Relaxed structures: Fm-3m AgCl(100) on Fm-3m CaS(100)

1 cell of AgCl(100) on 1 of CaS(100), with [01-1] along [011]; the film is strained by +3.3% and +3.3% in the plane and −2.9% along its normal. The learned potential PET-MAD placed the film on the substrate, for up to three pairs of terminations. DFT then relaxed up to 6 Å on each side of the interface, with the rest of the substrate held and the rest of the film rigid, and the same atoms of each slab alone.

The interface (8 Ag, 7 Ca, 8 Cl and 7 S atoms), relaxed in r2SCAN+rVV10:
30
Lattice="4.0193 0 0 0 4.0193 0 0 0 51.84" pbc="T T F"
S 2.013 2.008 6.655
Ca 0.003 4.017 6.736
Ca 2.012 2.009 9.495
S 0.001 4.019 9.529
Ca 0 0 12.352
S 2.01 2.01 12.352
S 0 0 15.194
Ca 2.01 2.01 15.194
Ca 0 0 18.036
S 2.01 2.01 18.036
Ca 2.012 2.006 20.866
S 0.002 4.015 20.876
S 2.013 2.002 23.689
Ca 0.003 4.012 23.721
Ag 2.026 1.977 26.236
Cl 0.014 3.99 26.481
Cl 2.031 1.968 28.993
Ag 0.013 0.005 29.1
Ag 2.075 1.746 31.696
Cl 0.065 3.756 31.696
Cl 2.075 1.746 34.366
Ag 0.065 3.756 34.366
Ag 2.075 1.746 37.037
Cl 0.065 3.756 37.037
Cl 2.075 1.746 39.708
Ag 0.065 3.756 39.708
Cl 0.078 3.773 42.343
Ag 2.091 1.76 42.462
Ag 0.084 3.78 44.983
Cl 2.087 1.774 45.168

The strained slab of Fm-3m AgCl(100) alone (8 Ag and 8 Cl atoms), relaxed in r2SCAN+rVV10:
16
Lattice="4.0193 0 0 0 4.0193 0 0 0 32" pbc="T T F"
Cl 0.059 3.055 6.575
Ag 2.063 0.749 6.944
Ag 0.074 3.748 9.205
Cl 2.084 1.748 9.367
Ag 2.082 1.706 11.979
Cl 0.072 3.716 11.979
Cl 2.082 1.706 14.65
Ag 0.072 3.716 14.65
Ag 2.082 1.706 17.321
Cl 0.072 3.716 17.321
Cl 2.082 1.706 19.991
Ag 0.072 3.716 19.991
Cl 0.085 3.733 22.627
Ag 2.098 1.72 22.745
Ag 0.09 3.74 25.266
Cl 2.094 1.733 25.452
